Relaxed structures from a DFT study of randomly placed Al vacancies in Al3Sc (Pm-3m); 5.8 per 100 lattice sites, or 8% of the Al sites

They can include metastable forms, forms that only their symmetry keeps from distorting, and reference structures, such as a clean host or a free molecule. Many lattices were held, and may come from another functional. Learned potentials proposed many of the starting structures, and made any amorphous part.

A periodic cell (144 Al and 52 Sc atoms), relaxed in PBEsol with the lattice free:
196
Lattice="0.0032 8.1252 -12.1694 0.0019 12.209 8.1271 16.2659 0.0038 -0.0017" pbc="T T T"
Sc 12.203 8.132 -12.153
Al 0.01 10.158 -10.155
Al 4.116 10.151 -10.152
Al 8.11 10.158 -10.169
Al 12.19 10.175 -10.156
Al 2.04 8.146 -10.15
Al 6.091 8.136 -10.135
Al 10.161 8.125 -10.143
Al 14.246 8.107 -10.137
Al 2.04 6.072 -8.134
Al 6.096 6.128 -8.104
Al 10.185 6.093 -8.074
Al 14.225 6.095 -8.084
Sc 0.019 8.132 -8.108
Sc 4.061 8.118 -8.116
Sc 8.139 8.132 -8.113
Sc 12.192 8.144 -8.115
Al 2.075 10.162 -8.119
Al 10.135 10.168 -8.115
Al 14.24 10.162 -8.106
Sc 0.012 12.177 -8.139
Sc 4.076 12.198 -8.134
Sc 8.126 12.199 -8.138
Sc 12.207 12.191 -8.122
Al 2.025 14.221 -8.11
Al 2.04 4.066 -6.078
Al 10.189 4.092 -6.073
Al 14.219 4.085 -6.083
Al 0.033 6.099 -6.079
Al 4.074 6.103 -6.064
Al 8.106 6.105 -6.068
Al 2.052 8.106 -6.076
Al 10.181 8.101 -6.075
Al 14.217 8.098 -6.085
Al 6.098 8.152 -6.088
Al 12.2 10.144 -6.081
Al 4.103 10.167 -6.102
Al 8.109 10.166 -6.102
Al 16.262 10.164 -6.088
Al 2.029 12.209 -6.089
Al 6.104 12.192 -6.107
Al 10.176 12.213 -6.093
Al 14.24 12.234 -6.08
Al 4.066 14.22 -6.058
Al 8.133 14.231 -6.084
Al 12.256 14.237 -6.09
Al 16.244 14.209 -6.099
Al 6.097 16.253 -6.098
Al 10.22 16.27 -6.079
Al 6.101 4.076 -6.041
Al 1.988 16.253 -6.036
Sc 0.003 4.058 -4.062
Al 10.191 6.1 -4.085
Al 14.217 6.099 -4.086
Sc 16.265 8.142 -4.056
Al 2.047 10.175 -4.066
Al 10.155 10.17 -4.061
Al 14.238 10.196 -4.061
Sc 4.063 12.215 -4.052
Sc 8.145 12.214 -4.051
Sc 12.211 12.193 -4.05
Sc 16.256 12.2 -4.056
Sc 16.206 16.244 -4.075
Sc 8.147 16.269 -4.056
Sc 12.249 16.271 -4.051
Al 14.233 18.286 -4.065
Sc 4.061 20.313 -4.052
Sc 12.213 4.036 -4.043
Sc 4.067 4.057 -4.036
Sc 8.126 4.063 -4.022
Al 2.047 6.087 -4.022
Al 6.1 6.095 -4.032
Sc 8.126 8.139 -4.04
Sc 4.084 8.157 -4.031
Sc 12.207 8.157 -4.036
Al 6.107 10.185 -4.02
Al 1.983 14.229 -4.02
Al 6.09 14.231 -4.033
Al 10.219 14.241 -4.045
Sc 4.043 16.232 -4.028
Al 2.02 18.264 -4.023
Al 6.094 18.297 -4.044
Al 10.176 18.306 -4.048
Sc 16.267 20.329 -4.037
Al 12.193 6.099 -2.063
Al 0.029 2.035 -2.028
Al 4.066 2.036 -2.047
Al 12.227 2.025 -2.02
Al 10.151 4.058 -2.029
Al 14.271 4.069 -2.033
Al 0.028 6.085 -2.033
Al 4.083 6.086 -2.029
Al 8.117 6.087 -2.025
Al 10.166 8.13 -2.02
Al 14.244 8.13 -2.019
Al 2.044 8.151 -2.031
Al 6.101 8.15 -1.988
Al 0.005 10.177 -2.022
Al 4.069 10.22 -2.012
Al 8.141 10.19 -2.003
Al 12.201 10.181 -1.981
Al 2.05 12.246 -2.023
Al 6.094 12.237 -2.007
Al 10.18 12.217 -2.013
Al 14.237 12.245 -2.029
Al 8.164 14.246 -2.012
Al 12.249 14.245 -2.039
Al 16.264 14.253 -2.028
Al 6.075 16.254 -2.014
Al 10.182 16.272 -2.011
Al 14.261 16.269 -2.026
Al 0.019 18.282 -2.005
Al 4.05 18.266 -2.015
Al 8.127 18.299 -2.007
Al 12.203 18.304 -1.984
Al 6.089 2.009 -0.074
Sc 4.092 4.06 -0.058
Al 2.047 2.042 -0.032
Al 10.141 2.046 -0.025
Al 14.241 2.03 -0.009
Sc 0.002 4.062 -0.005
Sc 8.112 4.061 -0.029
Sc 12.208 4.082 -0.016
Al 2.046 6.085 -0.036
Al 6.105 6.106 0.02
Al 10.159 6.106 0.005
Al 14.247 6.11 0
Sc 0.019 8.141 0.001
Sc 4.072 8.149 -0.005
Sc 8.133 8.145 0.007
Sc 12.198 8.137 0.004
Al 2.038 10.179 0.015
Al 6.1 10.167 0.043
Al 10.179 10.178 0.043
Al 14.213 10.174 0.034
Sc 4.067 12.221 0.012
Sc 8.136 12.219 0.031
Sc 12.21 12.222 0.022
Sc 16.26 12.2 -0.002
Al 2.024 14.241 -0.04
Al 10.181 14.247 0.007
Al 14.246 14.241 0.037
Al 6.085 14.253 -0.008
Sc 0.009 16.27 0.022
Sc 4.069 16.278 0.029
Sc 8.126 16.281 0.035
Sc 12.217 16.262 0.012
Al 6.097 4.019 1.99
Al 2.055 4.08 1.978
Al 10.154 4.09 2.017
Al 14.234 4.087 2.021
Al 0.006 6.107 2.023
Al 4.098 6.118 2.014
Al 8.115 6.131 2.023
Al 12.199 6.138 2.032
Al 2.06 8.117 2.032
Al 10.157 8.173 2.047
Al 14.248 8.153 2.035
Al 4.086 10.148 2.043
Al 8.073 10.156 2.043
Al 2.025 12.205 2.034
Al 6.092 12.237 2.045
Al 14.235 12.175 2.038
Al 4.069 14.242 2.032
Al 16.26 14.234 2.038
Al 16.232 10.167 2.053
Al 10.181 12.167 2.053
Al 8.152 14.248 2.08
Al 12.19 14.242 2.057
Al 6.1 6.098 4.027
Al 6.086 10.145 4.041
Al 10.198 10.179 4.049
Al 10.182 6.117 4.067
Al 14.24 6.129 4.075
Sc 4.034 8.121 4.097
Sc 8.15 8.15 4.081
Sc 16.246 8.146 4.078
Sc 12.245 8.18 4.066
Al 1.997 10.157 4.068
Sc 4.044 12.185 4.06
Sc 8.126 12.201 4.067
Sc 12.207 12.2 4.073
Sc 16.255 12.187 4.076
Al 2.033 14.243 4.1
Al 6.091 14.229 4.096
Al 10.147 14.242 4.11
Al 14.244 14.207 4.086
Al 4.063 10.158 6.105
Al 8.148 10.203 6.093
Al 12.208 10.193 6.102
Al 16.221 10.167 6.112
Al 2.023 12.16 6.108
Al 6.099 12.227 6.082
Al 10.161 12.233 6.104
Al 14.234 12.185 6.089
Sc 8.124 12.212 8.123

A periodic cell (144 Al and 52 Sc atoms), relaxed in PBEsol with the lattice free:
196
Lattice="-12.18 -8.1362 -4.0714 -8.1263 4.0892 12.1909 -4.0715 12.2064 -8.1124" pbc="T T T"
Al -14.223 4.086 -10.157
Al -12.17 6.099 -10.187
Al -14.239 2.044 -8.136
Sc -16.246 4.077 -8.122
Sc -12.194 4.069 -8.115
Al -14.22 6.138 -8.127
Al -10.165 6.095 -8.133
Sc -12.208 8.144 -8.122
Sc -8.144 8.142 -8.143
Al -6.11 10.174 -8.145
Al -12.13 -2.036 -6.099
Al -14.181 -0.003 -6.094
Al -16.276 2.039 -6.104
Al -12.139 2.02 -6.069
Al -14.216 4.044 -6.089
Al -18.275 4.064 -6.109
Al -10.158 4.1 -6.081
Al -16.214 6.125 -6.101
Al -12.214 6.13 -6.102
Al -8.131 6.119 -6.1
Al -10.186 8.15 -6.102
Al -6.097 8.169 -6.076
Al -8.109 10.178 -6.076
Al -4.092 10.183 -6.074
Al -6.103 12.194 -6.071
Al -8.159 2.024 -6.046
Sc -12.185 -4.059 -4.083
Sc -8.187 -0.05 -4.101
Sc -16.229 0.002 -4.061
Sc -12.152 -0.008 -4.057
Al -14.22 2.04 -4.061
Sc -16.253 4.083 -4.06
Sc -12.187 4.069 -4.057
Sc -8.114 4.082 -4.058
Sc -4.077 4.089 -4.051
Al -18.277 6.114 -4.095
Al -14.219 6.124 -4.067
Al -10.161 6.101 -4.056
Al -6.093 6.141 -4.058
Sc -16.239 8.143 -4.071
Sc -12.17 8.142 -4.057
Sc -8.134 8.134 -4.057
Sc -4.054 8.146 -4.055
Al -14.181 10.138 -4.122
Al -10.142 10.179 -4.059
Sc -8.146 12.217 -4.058
Al -14.162 -2.024 -4.048
Al -18.278 2.047 -4.031
Al -10.148 2.029 -4.022
Al -6.122 2.033 -4.015
Al -2.033 4.069 -2.071
Al -14.235 8.179 -2.061
Al -12.18 -6.095 -2.045
Al -14.195 -4.065 -2.038
Al -10.145 -4.018 -2.022
Al -16.24 -2.023 -2.027
Al -12.095 -2.02 -2.023
Al -8.173 -2.034 -2.03
Al -18.273 0.02 -2.031
Al -14.204 0.006 -2.019
Al -10.16 -0.016 -2.03
Al -16.248 2.049 -2.021
Al -12.214 2.037 -2.019
Al -4.105 2.022 -2.034
Al -10.149 4.027 -2.029
Al -6.115 4.047 -2.021
Al -18.28 4.111 -2.014
Al -14.227 4.083 -2.026
Al -16.287 6.145 -2.018
Al -12.184 6.103 -2.029
Al -8.127 6.082 -2.023
Al -4.071 6.111 -2.029
Al -20.275 6.157 -2.017
Al -18.28 8.183 -2.031
Al -10.157 8.157 -2.021
Al -6.093 8.17 -2.036
Al -12.231 10.197 -2.036
Al -8.097 10.177 -2.04
Al -10.188 12.215 -2.025
Al -14.203 -6.127 -0.005
Sc -16.217 -4.054 0.006
Sc -12.152 -4.049 0.015
Al -14.166 -2.023 -0.013
Al -6.132 -2.021 -0.046
Sc -16.254 0.01 0.021
Sc -12.181 0.007 0.028
Sc -8.105 0.03 -0.013
Sc -4.084 -0.005 -0.01
Al -14.223 2.042 0.021
Al -10.145 2.009 -0.031
Al -2.046 2.025 -0.004
Al -18.284 2.086 0.007
Al -6.084 2.059 -0.02
Sc -20.305 4.111 0.011
Sc -16.257 4.093 0.018
Sc -12.197 4.077 0.011
Sc -8.128 4.071 0.004
Sc -4.043 4.095 -0.007
Al -22.321 6.138 0.008
Al -14.252 6.114 0.001
Al -10.163 6.103 0.008
Al -6.092 6.113 -0.005
Sc -12.189 8.135 0.004
Sc -8.13 8.139 0.019
Sc -20.327 8.174 -0.007
Sc -16.238 8.152 -0.012
Al -18.284 10.158 -0.034
Al -14.221 10.182 -0.037
Al -10.162 10.183 -0.004
Sc -12.201 12.211 -0.002
Sc -8.135 12.226 0.008
Al -10.166 14.26 0.02
Al -14.176 -4.063 2.034
Al -8.134 -2.022 2.018
Al -18.313 0.032 2.04
Al -10.148 -0.008 2.038
Al -6.09 -0.006 1.994
Al -20.339 2.046 2.04
Al -12.165 2.047 2.045
Al -8.134 2.046 2.009
Al -4.059 2.045 2.024
Al -16.259 2.06 2.047
Al -22.344 4.12 2.031
Al -14.226 4.079 2.049
Al -6.085 4.077 2.03
Al -20.29 6.135 2.024
Al -16.274 6.12 2.037
Al -12.197 6.115 2.05
Al -8.123 6.116 2.046
Al -18.285 8.111 2.015
Al -14.228 8.155 2.03
Al -16.278 10.177 1.999
Al -12.198 10.188 2.033
Al -8.13 10.198 2.046
Al -18.299 12.206 2.038
Al -14.235 12.233 1.998
Al -10.159 12.214 2.048
Al -12.195 14.261 2.029
Al -16.222 -2.025 2.07
Al -12.201 -2.01 2.091
Al -14.208 0.013 2.058
Al -18.287 4.103 2.069
Al -10.16 4.081 2.051
Al -10.164 8.156 2.073
Sc -16.264 0 4.046
Sc -8.113 0.011 4.046
Sc -16.233 -4.056 4.053
Al -18.273 -2.023 4.088
Al -14.197 -2.022 4.138
Sc -20.305 0.011 4.058
Sc -12.148 -0.007 4.112
Al -14.22 2.034 4.07
Al -10.16 2.03 4.087
Al -18.281 2.071 4.092
Al -6.096 2.054 4.054
Sc -20.316 4.101 4.078
Sc -16.255 4.082 4.114
Sc -12.2 4.085 4.09
Sc -8.129 4.084 4.062
Al -18.282 6.121 4.126
Al -14.227 6.123 4.073
Al -10.162 6.141 4.099
Al -6.096 6.118 4.077
Sc -16.247 8.154 4.086
Sc -12.194 8.16 4.069
Sc -8.122 8.167 4.068
Al -14.221 10.199 4.076
Al -10.164 10.176 4.101
Sc -12.192 12.238 4.059
Al -18.265 -4.017 6.079
Al -20.336 -2.015 6.082
Al -18.271 0.016 6.1
Al -14.215 -0.018 6.095
Al -16.241 1.973 6.081
Al -12.193 2.02 6.102
Al -8.154 2.032 6.086
Al -4.057 2.043 6.087
Al -14.244 4.083 6.136
Al -10.17 4.086 6.097
Al -6.104 4.076 6.102
Al -12.184 6.143 6.115
Al -8.149 6.134 6.105
Al -14.197 8.146 6.112
Al -12.165 10.185 6.101
Al -18.271 -1.979 8.112
Sc -16.241 0.011 8.131
Sc -12.195 -0.006 8.106
Al -10.18 2.023 8.087
Sc -12.227 4.08 8.123
Sc -8.154 4.075 8.121
Al -10.179 6.142 8.104
Al -10.147 10.18 8.12
Al -14.272 2.054 8.17
Al -12.223 2.06 10.145
Al -10.211 4.087 10.136
Sc -8.132 4.093 12.172

A periodic cell (144 Al and 52 Sc atoms), relaxed in PBEsol with the lattice free:
196
Lattice="-4.0693 12.2171 0.007 0.0004 -0.0092 -16.2234 -16.2704 -4.0702 -0.002" pbc="T T T"
Sc -16.253 -4.074 -16.219
Al -10.18 -2.036 -16.216
Sc -16.256 -0.019 -16.22
Sc -8.145 -0.004 -16.221
Sc -16.276 8.159 -16.214
Al -10.159 10.183 -16.193
Al -6.102 10.178 -16.191
Al -16.275 -2.046 -14.167
Al -12.222 -2.039 -14.155
Al -8.177 -2.045 -14.193
Al -14.243 -0.034 -14.161
Al -10.191 0.002 -14.185
Al -6.095 -0.033 -14.204
Al -2.037 -0.04 -14.195
Al -16.269 2.017 -14.16
Al -12.228 2.02 -14.188
Al -8.119 2.027 -14.205
Al -4.054 2.001 -14.221
Al -18.3 4.06 -14.219
Al -14.239 4.069 -14.218
Al -10.179 4.066 -14.19
Al -6.105 4.068 -14.212
Al -2.029 4.078 -14.184
Al -16.271 6.109 -14.206
Al -12.196 6.11 -14.194
Al -8.135 6.137 -14.203
Al -4.064 6.101 -14.193
Al -14.245 8.124 -14.189
Al -18.301 8.161 -14.169
Al -10.155 8.168 -14.196
Al -6.108 8.163 -14.194
Al -4.041 10.178 -14.192
Sc -16.257 -4.05 -12.152
Sc -8.14 -0.013 -12.172
Sc -4.061 0.004 -12.183
Al -14.246 2.001 -12.154
Al -10.172 2.023 -12.16
Al -2.022 2.032 -12.15
Sc -12.208 4.05 -12.166
Sc -4.081 4.048 -12.178
Sc -16.271 4.078 -12.178
Sc -8.133 4.074 -12.175
Al -18.3 6.129 -12.174
Al -14.234 6.098 -12.16
Al -6.1 6.104 -12.184
Sc -12.2 8.144 -12.154
Sc -8.133 8.133 -12.158
Sc -4.063 8.152 -12.166
Al -10.15 10.18 -12.19
Al -6.11 10.174 -12.176
Al -10.199 -2.045 -12.145
Sc -16.252 -0.036 -12.092
Sc -12.229 -0.027 -12.122
Al -6.11 2.028 -12.15
Al -10.164 6.102 -12.146
Al -2.032 6.093 -12.116
Sc -16.28 8.14 -12.136
Al -8.123 10.182 -10.171
Al -10.173 -0.038 -10.143
Al -6.099 -0.004 -10.134
Al -2.019 0.029 -10.149
Al -14.259 0.114 -10.051
Al -12.174 2.012 -10.117
Al -8.147 2.028 -10.135
Al -4.078 2.04 -10.136
Al -18.296 4.04 -10.127
Al -14.249 4.007 -10.116
Al -10.155 4.084 -10.128
Al -6.111 4.079 -10.113
Al -2.034 4.07 -10.146
Al -16.262 6.092 -10.124
Al -12.221 6.098 -10.13
Al -8.1 6.093 -10.114
Al -4.109 6.087 -10.119
Al -18.304 8.101 -10.095
Al -10.157 8.136 -10.108
Al -6.1 8.11 -10.127
Al -14.248 8.16 -10.137
Al -12.164 10.178 -10.138
Al -4.073 10.193 -10.133
Al -14.237 -2.036 -8.233
Sc -16.307 0.011 -8.157
Al -10.171 -2.045 -8.135
Sc -12.194 -0.004 -8.119
Sc -8.136 -0.009 -8.107
Sc -4.07 -0.012 -8.114
Al -14.231 2.033 -8.064
Al -10.157 2.029 -8.106
Al -6.103 2.048 -8.099
Al -2.038 2.026 -8.132
Sc -16.275 4.069 -8.08
Sc -12.178 4.075 -8.089
Sc -8.098 4.088 -8.082
Sc -4.097 4.071 -8.086
Al -18.305 6.093 -8.086
Al -14.227 6.107 -8.095
Al -10.132 6.118 -8.088
Al -2.084 6.101 -8.125
Sc -16.255 8.124 -8.106
Sc -12.183 8.143 -8.111
Sc -8.127 8.14 -8.122
Sc -4.09 8.138 -8.093
Al -10.166 10.161 -8.078
Al -6.105 10.152 -8.104
Sc -4.075 12.198 -8.104
Al -16.246 -2.03 -6.136
Al -12.233 -2.032 -6.135
Al -10.185 0 -6.091
Al -6.101 -0.004 -6.084
Al -2.04 0.005 -6.087
Al -16.262 2.027 -6.09
Al -12.249 2.019 -6.086
Al -4.074 2.044 -6.064
Al -8.091 2.052 -6.079
Al -10.143 4.039 -6.08
Al -2.045 4.079 -6.085
Al -16.272 6.104 -6.059
Al -12.168 6.131 -6.073
Al -8.149 6.139 -6.052
Al -4.08 6.112 -6.072
Al -18.305 8.121 -6.092
Al -14.206 8.133 -6.079
Al -6.132 8.108 -6.087
Al -8.159 10.149 -6.079
Al -12.185 10.157 -6.084
Al -4.069 10.167 -6.071
Al -18.314 4.047 -6.034
Al -14.229 4.106 -6.045
Sc -16.256 -4.07 -4.076
Al -14.235 -2.028 -4.1
Al -10.169 -2.028 -4.06
Sc -16.273 -0.013 -4.087
Sc -12.214 -0.007 -4.085
Sc -8.143 0.005 -4.068
Al -14.239 2.032 -4.073
Al -10.185 2.034 -4.063
Sc -12.202 4.076 -4.06
Sc -8.151 4.074 -4.06
Sc -4.06 4.063 -4.058
Al -10.163 6.137 -4.085
Al -6.106 6.084 -4.1
Sc -16.261 8.157 -4.065
Al -10.173 10.166 -4.077
Al -6.094 10.185 -4.061
Sc -4.074 -0.003 -4.05
Al -6.098 2.041 -4.049
Al -2.041 2.024 -4.039
Sc -16.261 4.069 -4.011
Al -18.299 6.094 -4.034
Al -14.239 6.106 -4.031
Al -2.035 6.108 -4.037
Sc -4.08 8.136 -4.035
Sc -12.205 8.152 -4.041
Sc -8.112 8.168 -4.012
Al -14.246 -0.003 -2.075
Al -6.096 4.071 -2.056
Al -10.175 8.138 -2.053
Al -16.246 -2.04 -2.046
Al -12.212 -2.029 -2.043
Al -8.112 -2.015 -2.028
Al -10.185 0.015 -2.031
Al -6.101 0.03 -2.044
Al -2.025 0.015 -2.032
Al -8.167 2.038 -2.035
Al -16.279 2.052 -2.033
Al -12.246 2.054 -2.039
Al -2.026 4.032 -2.027
Al -10.207 4.095 -2.037
Al -16.27 6.087 -2.023
Al -12.24 6.099 -2.028
Al -8.119 6.105 -2.033
Al -4.046 6.076 -2.028
Al -6.066 8.132 -2.018
Al -18.294 8.16 -2.035
Al -14.251 8.166 -2.02
Al -8.131 10.218 -1.995
Al -4.061 10.178 -2.014
Al -14.236 -2.034 -0.02
Sc -12.221 -0.001 -0.007
Sc -4.066 0.013 -0.009
Al -14.241 2.037 -0.01
Al -10.19 2.037 -0.001
Al -6.1 2.039 -0.044
Al -2.029 2.036 -0.019
Sc -4.072 4.049 -0.006
Sc -16.268 4.067 -0.033
Sc -12.214 4.077 0.002
Sc -8.155 4.08 -0.007
Al -18.293 6.111 -0.009
Al -14.244 6.107 -0.018
Al -10.176 6.118 -0.004
Al -6.097 6.111 -0.001
Al -2.03 6.099 -0.016
Sc -4.052 8.138 -0.003
Sc -12.202 8.162 -0.008
Sc -8.129 8.159 -0.016
